Relaxed structures: Ge/Si0.46875Ge0.53125 on Si(001)

Each layer is strained to the substrate's lattice, and an alloy is one quasirandom cell.

A superlattice of the two layers (Ge76Si20), relaxed in r2SCAN:
96
Lattice="7.682 0 0 0 7.682 0 0 0 34.2942" pbc="T T T"
Ge 3.84 0.002 0.711
Ge 3.852 3.837 0.711
Ge 0.003 0.003 0.752
Ge 7.671 3.836 0.752
Ge 1.931 0.005 2.186
Ge 1.93 3.835 2.174
Ge 5.752 3.842 2.196
Ge 5.753 7.68 2.184
Ge 1.927 1.923 3.637
Ge 5.755 1.917 3.638
Ge 1.927 5.758 3.627
Ge 5.756 5.764 3.639
Ge 0 1.92 5.082
Ge 3.841 1.92 5.094
Ge 0.003 5.761 5.08
Ge 3.838 5.761 5.091
Ge 0.002 -0.001 6.535
Ge 0 3.842 6.535
Ge 3.841 3.842 6.542
Ge 3.84 7.681 6.542
Ge 1.919 0 7.99
Ge 5.763 -0.001 7.989
Ge 1.919 3.841 7.99
Ge 5.763 3.842 7.989
Ge 1.92 1.92 9.441
Ge 5.762 1.921 9.441
Ge 1.92 5.762 9.441
Ge 5.762 5.761 9.441
Ge 0.001 1.921 10.892
Ge 3.84 1.921 10.893
Ge 0 5.762 10.891
Ge 3.841 5.762 10.892
Ge 3.843 0 12.345
Ge 7.68 0 12.342
Ge 0.004 3.842 12.342
Ge 3.837 3.842 12.345
Ge 5.763 0.001 13.799
Ge 1.918 3.844 13.803
Ge 5.763 3.841 13.787
Ge 1.918 7.68 13.792
Ge 1.917 1.915 15.245
Ge 5.764 1.927 15.244
Ge 5.764 5.756 15.242
Ge 1.917 5.768 15.255
Ge 3.841 1.921 16.688
Ge 7.681 1.922 16.701
Ge 3.848 5.763 16.694
Ge 7.674 5.763 16.707
Ge 3.871 0.003 18.142
Ge 3.821 3.84 18.142
Ge 7.649 0.004 18.159
Ge 0.018 3.84 18.159
Si 5.752 0.024 19.58
Si 1.927 3.844 19.556
Ge 5.753 3.819 19.59
Ge 1.926 7.678 19.565
Si 5.738 1.891 20.976
Ge 1.945 1.953 20.973
Ge 1.945 5.728 20.989
Ge 5.737 5.796 20.99
Si 3.865 1.92 22.371
Ge 7.656 1.92 22.382
Ge 0 5.761 22.427
Si 3.841 5.761 22.411
Si 3.817 0.012 23.738
Si 3.873 3.828 23.737
Si 0.026 0.014 23.797
Si 7.651 3.826 23.796
Si 1.938 0.031 25.136
Ge 5.747 0.026 25.141
Ge 1.936 3.811 25.135
Si 5.745 3.813 25.14
Si 1.95 1.893 26.54
Si 5.732 1.947 26.54
Ge 5.731 5.729 26.541
Ge 1.951 5.793 26.542
Ge 0 1.921 27.909
Si 3.841 1.921 27.909
Si 3.845 5.762 27.959
Ge 7.678 5.762 27.965
Ge 3.878 0.013 29.328
Ge 3.812 3.828 29.328
Ge 7.643 0.016 29.393
Ge 0.029 3.825 29.394
Ge 1.939 0.006 30.768
Si 5.739 0.032 30.8
Si 1.941 3.832 30.779
Ge 5.741 3.808 30.79
Ge 1.957 1.944 32.202
Si 5.726 1.898 32.2
Ge 1.957 5.735 32.188
Ge 5.726 5.786 32.188
Si 3.867 1.919 33.605
Ge 7.655 1.919 33.588
Ge 0 5.761 33.604
Si 3.842 5.761 33.618
